Relaxed structures: Im-3m K(110) on Pnma NiSi(001)

6 cells of K(110) on 7 of NiSi(001), with [001] along [2-10]; the film is strained by +4.3% and −4.4% in the plane and −0.5% along its normal. The learned potential PET-MAD placed the film on the substrate, for up to three pairs of terminations. DFT then relaxed up to 6 Å on each side of the interface, with the rest of the substrate held and the rest of the film rigid, and the same atoms of each slab alone.

The interface (K24Ni70Si70), relaxed in r2SCAN+rVV10:
164
Lattice="3.3285 10.218 0 -9.9855 5.109 0 0 0 40.32" pbc="T T F"
Si -0.831 0.936 7.14
Si -7.488 6.045 7.14
Si -4.159 6.045 7.14
Si -0.831 6.045 7.14
Si -7.488 11.154 7.14
Si -4.159 11.154 7.14
Si -0.831 11.154 7.14
Ni -2.497 2.421 7.557
Ni -9.154 7.53 7.557
Ni -5.825 7.53 7.557
Ni -2.497 7.53 7.557
Ni 0.832 7.53 7.557
Ni -5.825 12.639 7.557
Ni -2.497 12.639 7.557
Ni -9.153 5.022 8.219
Ni -5.824 5.022 8.219
Ni -2.496 5.022 8.219
Ni 0.833 5.022 8.219
Ni -5.824 10.131 8.219
Ni -2.496 10.131 8.219
Ni 0.833 10.131 8.219
Si -4.161 3.463 8.694
Si -0.832 3.463 8.694
Si -7.489 8.572 8.694
Si -4.161 8.572 8.694
Si -0.832 8.572 8.694
Si 2.496 8.572 8.694
Si -4.161 13.681 8.694
Si -2.496 1.612 9.711
Si -9.153 6.721 9.711
Si -5.825 6.721 9.711
Si -2.496 6.721 9.711
Si 0.832 6.721 9.711
Si -5.825 11.83 9.711
Si -2.496 11.83 9.711
Ni -7.489 5.133 10.267
Ni -4.161 5.133 10.267
Ni -0.833 5.133 10.267
Ni -7.489 10.242 10.267
Ni -4.161 10.242 10.267
Ni -0.833 10.242 10.267
Ni 2.496 10.242 10.267
Ni -4.161 2.599 10.927
Ni -0.832 2.599 10.927
Ni -7.489 7.708 10.927
Ni -4.161 7.708 10.927
Ni -0.832 7.708 10.927
Ni 2.496 7.708 10.927
Ni -4.161 12.816 10.927
Si -5.824 4.193 11.524
Si -2.496 4.193 11.524
Si 0.833 4.193 11.524
Si -5.824 9.302 11.524
Si -2.496 9.302 11.524
Si 0.833 9.302 11.524
Si -5.824 14.411 11.524
Si -0.832 0.914 12.438
Si -7.489 6.023 12.438
Si -4.161 6.023 12.438
Si -0.832 6.023 12.438
Si -7.489 11.132 12.438
Si -4.161 11.132 12.438
Si -0.832 11.132 12.438
Ni -2.496 2.513 13.027
Ni -9.153 7.622 13.027
Ni -5.825 7.622 13.027
Ni -2.496 7.622 13.027
Ni 0.832 7.622 13.027
Ni -5.825 12.731 13.027
Ni -2.496 12.731 13.027
Ni -9.153 5.068 13.709
Ni -5.825 5.068 13.709
Ni -2.496 5.068 13.709
Ni 0.832 5.068 13.709
Ni -5.825 10.177 13.709
Ni -2.496 10.177 13.709
Ni 0.832 10.177 13.709
Si -4.161 3.469 14.298
Si -0.832 3.469 14.298
Si -7.489 8.578 14.298
Si -4.161 8.578 14.298
Si -0.832 8.578 14.298
Si 2.496 8.578 14.298
Si -4.161 13.687 14.298
Si -9.177 6.741 15.218
Si -5.827 6.733 15.213
Si 0.834 6.728 15.228
Si -2.519 11.822 15.225
Si -5.813 11.86 15.233
Si -2.48 1.631 15.256
Si -2.493 6.743 15.253
Ni -7.502 5.128 15.77
Ni -4.154 5.145 15.822
Ni -0.86 5.135 15.837
Ni -4.186 10.239 15.805
Ni -0.825 10.241 15.83
Ni -7.46 10.275 15.822
Ni 2.511 10.258 15.877
Ni -7.501 7.729 16.416
Ni -4.194 2.542 16.467
Ni -4.202 7.657 16.498
Ni -0.789 7.722 16.457
Ni 2.497 7.69 16.485
Ni -4.146 12.796 16.475
Ni -0.803 2.576 16.574
Si -2.557 4.069 17.026
Si 0.862 4.185 17.04
Si -5.827 9.246 17.043
Si -2.533 9.234 17.022
Si -5.803 4.151 17.057
Si 0.858 9.301 17.123
Si -5.819 14.345 17.124
Si -7.469 6.03 17.837
Si -0.99 10.994 18.084
Si -7.454 11.055 18.14
Si -4.257 6.085 18.232
Si -0.691 6.331 18.165
Si -0.681 0.932 18.265
Si -4.131 11.548 18.328
Ni -2.527 7.568 18.524
Ni -6.067 7.631 18.612
Ni -2.901 2.504 18.73
Ni -8.833 7.635 18.659
Ni 1.139 7.691 18.697
Ni -6.036 12.754 18.728
Ni -2.255 12.784 18.675
Si -0.87 3.304 18.995
Ni -2.299 5.026 19.05
Ni -2.83 9.97 19.139
Ni -5.551 10.054 19.114
Ni -8.77 4.998 19.244
Ni -6.088 4.981 19.161
Ni 0.671 4.965 19.18
Ni 0.798 10.178 19.191
Si -0.848 8.684 19.637
Si -4.18 4.049 19.854
Si -4.254 8.299 19.88
Si -7.433 9.051 19.898
Si 2.634 9.127 19.904
Si -4.107 13.523 20.01
K -1.201 11.509 21.611
K -0.309 1.783 21.725
K -6.415 6.342 21.787
K -2.39 6.431 21.799
K 1.372 6.853 21.781
K -5.01 10.906 21.957
K -4.31 4.064 25.608
K -2.643 9.151 25.726
K -7.052 7.655 25.841
K 1.688 10.776 25.772
K -5.355 12.764 25.841
K 0.085 5.68 25.891
K -0.719 3.246 29.527
K -7.931 4.949 29.527
K -3.493 6.652 29.527
K 0.945 8.355 29.527
K -6.267 10.058 29.527
K -1.829 11.761 29.527
K -4.324 4.096 33.252
K 0.114 5.799 33.252
K -7.098 7.502 33.252
K -2.66 9.205 33.252
K 1.778 10.908 33.252
K -5.434 12.611 33.252

The strained slab of Im-3m K(110) alone (K24), relaxed in r2SCAN+rVV10:
24
Lattice="3.3285 10.218 0 -9.9855 5.109 0 0 0 25.6" pbc="T T F"
K -0.362 3.118 7.238
K 1.351 8.26 7.243
K -5.901 9.925 7.248
K -1.453 11.646 7.248
K -7.523 4.865 7.255
K -3.083 6.563 7.27
K -4.309 4.11 10.947
K 0.118 5.813 10.935
K -2.637 9.226 10.949
K -5.424 12.64 10.938
K -7.077 7.531 10.954
K 1.785 10.927 10.951
K -0.702 3.256 14.637
K -7.913 4.959 14.637
K -3.475 6.662 14.637
K 0.963 8.365 14.637
K -6.249 10.068 14.637
K -1.811 11.771 14.637
K -4.306 4.106 18.362
K 0.132 5.809 18.362
K -7.08 7.512 18.362
K -2.642 9.215 18.362
K 1.796 10.918 18.362
K -5.416 12.621 18.362
